Relaxed surfaces of InMg14SbAg4Te20 (I-4)

Miller indices refer to the conventional cell with roughly a = 14.4 Å, c = 12.9 Å. A slab's termination, or an adsorbate's site, needn't be the most stable one. Unless it was free, the lattice is the bulk crystal's, which may come from another functional.

A (310) slab (12 Ag, 3 In, 42 Mg, 3 Sb and 60 Te atoms), relaxed in r2SCAN+rVV10 with the first 40 atoms held:
120
Lattice="12.8603 0 0 -6.4301 22.7603 0 0 0 25.9675" pbc="T T F"
Ag 6.408 0.019 11.809
Te 11.285 2.243 11.813
Mg 6.357 4.61 11.752
Te 4.864 11.334 11.843
Mg 0.073 18.086 11.816
Te 4.855 2.309 11.936
Ag -0.022 4.533 11.94
Te -1.587 6.848 11.871
Te 4.796 6.829 11.881
Ag 6.452 9.039 11.856
Mg 0.073 9.227 11.933
Te -1.643 11.402 11.871
Mg 0 13.656 11.875
In 6.43 13.656 11.875
Te -1.643 15.91 11.879
Te 4.864 15.979 11.906
Ag 6.452 18.274 11.894
Te -1.587 20.464 11.878
Te 4.796 20.483 11.868
Mg 6.357 22.702 11.997
Te 7.996 0.031 14.104
Mg 9.749 2.222 14.086
Te 8.018 4.549 14.131
Te 1.634 4.559 14.15
Mg 3.224 11.338 14.141
Te 1.643 13.652 14.129
Mg 3.111 15.997 14.096
Te 1.575 18.27 14.118
Mg 3.206 20.494 14.108
Te 1.643 0.004 14.173
Mg 3.224 2.318 14.16
Mg 3.215 6.828 14.151
Sb 9.645 6.828 14.151
Te 1.634 9.097 14.152
Te 8.018 9.108 14.171
Mg -3.111 11.435 14.215
Te 7.996 13.625 14.197
Mg -3.224 15.923 14.193
Te -4.855 18.147 14.183
Mg -3.319 20.42 14.205
Te 4.515 11.286 7.032
Te -1.874 11.408 7.043
Te -1.813 15.859 6.978
Te 4.586 20.485 7.01
Te 4.687 2.24 7.142
Te 4.695 6.797 7.115
Te 11.252 2.245 7.2
Te -1.524 6.924 7.405
Te 5.019 15.784 7.365
Te -1.75 20.394 7.395
Mg -0.453 13.626 7.732
Mg 6.008 4.542 7.809
Mg 5.949 9.123 7.826
Mg 5.925 18.303 7.762
Mg 6.016 0.052 7.999
Ag 6.007 13.269 7.988
Ag 5.94 22.615 7.956
In -0.397 4.526 8.08
Ag -0.423 9.421 8.065
Ag -0.462 17.918 8.064
Mg -2.965 15.946 9.425
Mg 9.704 2.192 9.533
Mg 3.33 6.842 9.512
Mg 9.545 6.905 9.526
Mg -3.155 11.391 9.462
Mg 3.255 11.37 9.465
Mg 3.303 15.857 9.538
Mg 3.322 20.448 9.47
Mg 3.418 2.272 9.578
Te 8.107 4.519 9.59
Te 8.045 9.179 9.569
Te 1.594 13.63 9.585
Te 8.093 13.768 9.621
Te -4.832 18.142 9.616
Te 1.732 18.156 9.624
Te 1.702 22.7 9.62
Te 1.604 0.033 9.655
Te 1.674 9.047 9.717
Sb -3.258 20.454 9.651
Te 1.746 4.509 9.777
Te 4.937 11.391 16.327
Te 4.838 15.877 16.301
Te 11.245 2.26 16.403
Te 4.946 2.397 16.394
Mg 0.073 4.499 16.421
Te 4.868 6.714 16.398
Te -1.56 6.911 16.403
Mg -0.01 13.752 16.399
Te -1.633 15.976 16.447
Te -1.534 20.338 16.363
Te 4.845 20.476 16.368
In -0.078 22.731 16.41
Te -1.559 11.425 16.487
Mg 6.462 18.187 16.507
Mg -6.386 22.755 16.516
Ag 0.226 9.219 16.556
Ag 0.246 18.082 16.552
Ag 6.757 4.609 16.722
Mg 6.33 9.024 16.651
Ag 6.636 13.668 16.685
Mg 2.793 2.341 18.148
Mg 2.741 6.882 18.112
Mg 2.825 11.234 18.052
Mg 2.724 20.259 18.061
Mg -3.665 20.466 18.144
Mg 9.135 2.239 18.169
Mg 9.07 6.725 18.204
Mg 9.121 11.453 18.17
Mg -3.765 15.866 18.171
Te 1.65 13.705 18.699
Te 1.534 0.03 18.839
Te 1.405 4.591 18.823
Sb 3.54 15.802 18.799
Te 1.42 22.601 18.779
Te 7.932 9.084 18.873
Te 1.646 17.886 18.927
Te -4.999 18.214 18.879
Te 1.45 9.098 19.01
Te 7.877 13.654 19.127
Te 8.008 4.456 19.166

A (101) slab (8 Ag, 2 In, 28 Mg, 2 Sb and 40 Te atoms), relaxed in r2SCAN+rVV10 with the first 44 atoms held:
80
Lattice="12.0396 0 0 -3.4342 11.5395 0 0 0 33.3863" pbc="T T F"
Te 6.04 3.58 11.552
Mg 3.502 4.689 11.66
Te 5.178 11.359 12.021
Mg 6 0.866 12.251
Te 7.758 7.768 12.467
Ag 5.149 8.66 12.729
Te 10.321 4.018 13.039
Mg 7.735 5.104 13.12
Te 0.867 0.306 13.404
In 10.303 1.295 13.698
Te -0.023 8.099 13.914
Mg -2.563 9.122 14.146
Te 2.567 4.375 14.389
Ag 0.006 5.452 14.699
Te 5.193 0.602 14.875
Mg 2.645 1.58 15.162
Te 4.26 8.491 15.375
Mg 1.551 9.5 15.627
Te 6.883 4.768 15.873
Sb 4.283 5.785 16.096
Te 9.371 1.037 16.327
Ag 6.792 2.069 16.596
Te 8.576 8.896 16.79
Mg 6.031 9.907 17.184
Te -0.944 5.107 17.278
Te 1.669 1.421 17.745
Mg 8.623 6.262 17.652
Mg 11.119 2.454 18.032
Te 0.846 9.241 18.295
Mg -1.737 10.274 18.493
Te 3.421 5.504 18.746
Mg 0.72 6.548 18.916
Te 6.015 1.807 19.233
Mg 3.455 2.688 19.444
Te 5.124 9.661 19.762
Mg 2.575 10.696 19.953
Te 7.73 5.899 20.19
Ag 5.184 6.957 20.358
Te 10.278 2.21 20.636
Mg 7.717 3.224 20.891
Te -2.565 9.998 21.142
Mg 6.936 11.106 21.25
Te 0.007 6.237 21.612
Mg 9.434 7.284 21.842
Te 5.198 2.27 7.119
Te 4.725 10.054 7.44
Te 6.989 6.308 7.992
Mg 2.572 11.441 8.163
Te 9.518 2.632 8.61
Mg 6.968 3.687 8.788
Mg 4.91 7.763 8.874
Mg 3.612 1.906 9.202
Mg 6.13 11.533 9.313
Te -0.696 6.769 9.371
Te 8.597 10.267 9.505
Mg 8.728 7.475 9.739
Mg -1.061 4.213 10.255
Te 1.581 3.162 10.486
Te 0.955 10.987 10.456
Ag 1.598 0.406 10.778
Te 3.35 7.345 11.082
Mg 0.692 8.187 11.218
Te 2.48 2.648 22.024
Ag -0.219 3.572 22.514
Te 1.619 10.386 22.596
Mg -0.944 11.527 22.814
Te 4.17 6.747 22.988
Mg 4.512 4.047 23.098
In 1.495 7.707 23.474
Ag 7.096 0.303 23.561
Te 6.975 3.018 23.629
Mg 6.321 8.072 23.953
Te 6.161 10.823 23.964
Mg 9.271 4.336 24.327
Te 8.727 7.026 24.55
Te -0.421 3.312 25.268
Ag -1.254 8.698 25.473
Te -1.587 11.377 25.53
Sb 11.248 0.587 25.933
Te 0.804 7.069 26.005

A (101) slab (8 Ag, 2 In, 28 Mg, 2 Sb and 40 Te atoms), relaxed in r2SCAN+rVV10 with the first 44 atoms held:
80
Lattice="12.0396 0 0 -3.4342 11.5395 0 0 0 33.3863" pbc="T T F"
Te 6.04 3.58 11.552
Mg 3.502 4.689 11.66
Te 5.178 11.359 12.021
Mg 6 0.866 12.251
Te 7.758 7.768 12.467
Ag 5.149 8.66 12.729
Te 10.321 4.018 13.039
Mg 7.735 5.104 13.12
Te 0.867 0.306 13.404
In 10.303 1.295 13.698
Te -0.023 8.099 13.914
Mg -2.563 9.122 14.146
Te 2.567 4.375 14.389
Ag 0.006 5.452 14.699
Te 5.193 0.602 14.875
Mg 2.645 1.58 15.162
Te 4.26 8.491 15.375
Mg 1.551 9.5 15.627
Te 6.883 4.768 15.873
Sb 4.283 5.785 16.096
Te 9.371 1.037 16.327
Ag 6.792 2.069 16.596
Te 8.576 8.896 16.79
Mg 6.031 9.907 17.184
Te -0.944 5.107 17.278
Te 1.669 1.421 17.745
Mg 8.623 6.262 17.652
Mg 11.119 2.454 18.032
Te 0.846 9.241 18.295
Mg -1.737 10.274 18.493
Te 3.421 5.504 18.746
Mg 0.72 6.548 18.916
Te 6.015 1.807 19.233
Mg 3.455 2.688 19.444
Te 5.124 9.661 19.762
Mg 2.575 10.696 19.953
Te 7.73 5.899 20.19
Ag 5.184 6.957 20.358
Te 10.278 2.21 20.636
Mg 7.717 3.224 20.891
Te -2.565 9.998 21.142
Mg 6.936 11.106 21.25
Te 0.007 6.237 21.612
Mg 9.434 7.284 21.842
Te 5.169 2.274 7.098
Te 4.712 10.072 7.438
Te 6.988 6.351 8.031
Mg 2.587 11.478 8.195
Te 9.424 2.62 8.787
Mg 6.877 3.724 8.791
Mg 4.875 7.785 8.873
Mg 3.48 1.834 9.088
Te 8.721 10.359 9.248
Mg 6.2 11.467 9.311
Te -0.728 6.821 9.36
Mg 8.708 7.608 9.769
Mg -1.044 4.277 10.272
Te 1.579 3.218 10.442
Te 0.941 11.011 10.454
Ag 1.552 0.465 10.76
Te 3.335 7.355 11.091
Mg 0.677 8.219 11.211
Te 2.479 2.646 22.024
Ag -0.217 3.571 22.512
Te 1.616 10.386 22.596
Mg -0.949 11.527 22.819
Te 4.172 6.744 22.991
Mg 4.51 4.044 23.101
In 1.498 7.708 23.471
Ag 7.097 0.296 23.562
Te 6.972 3.011 23.629
Mg 6.324 8.069 23.955
Te 6.163 10.819 23.965
Mg 9.266 4.33 24.324
Te 8.732 7.021 24.551
Te -0.429 3.302 25.264
Ag -1.259 8.701 25.469
Te -1.586 11.38 25.535
Sb 11.244 0.585 25.937
Te 0.803 7.076 26.004

A (110) slab (4 Ag, 1 In, 14 Mg, 1 Sb and 20 Te atoms), relaxed in r2SCAN+rVV10 with the first 20 atoms held:
40
Lattice="12.0396 0 0 -5.1712 10.8725 0 0 0 26.4804" pbc="T T F"
Te 1.744 4.652 11.149
Ag 6.921 3.207 11.192
Mg -1.883 8.709 11.207
Te 5.142 10.02 11.223
Te 2.583 0.312 12.236
Mg -0.869 4.362 12.18
Te 6.038 5.643 12.23
Mg 2.597 9.891 12.3
Mg 0 0 13.24
In 3.434 5.436 13.24
Te -1.676 6.801 13.183
Te 6.861 1.408 13.297
Te -0.828 2.467 14.245
Mg 7.817 6.593 14.18
Mg 4.312 1.089 14.3
Te 2.502 7.877 14.251
Mg 8.673 2.04 15.273
Te 3.452 3.573 15.331
Ag -0.076 7.628 15.288
Te 6.84 8.947 15.258
Te 0.993 1.752 8.009
Ag -3.727 10.119 8.656
Te -3.249 7.565 9.089
Te 5.447 1.499 9.485
Mg 10.909 1.441 9.637
Mg 2.69 2.153 10.138
Te 9.442 3.633 10.169
Te 0.684 9.716 10.17
Mg 6.564 7.763 10.519
Mg 4.164 9.284 15.874
Te 7.546 4.478 16.34
Mg 0.833 3.332 16.385
Te -0.688 10.331 16.512
Mg 5.894 2.005 16.58
Mg -3.408 10.543 16.759
Te -0.204 5.772 17.369
Te 8.207 0.343 17.475
Ag 10.547 1.602 17.841
Sb 9.715 4.265 18.182
Te 1.074 1.584 18.523
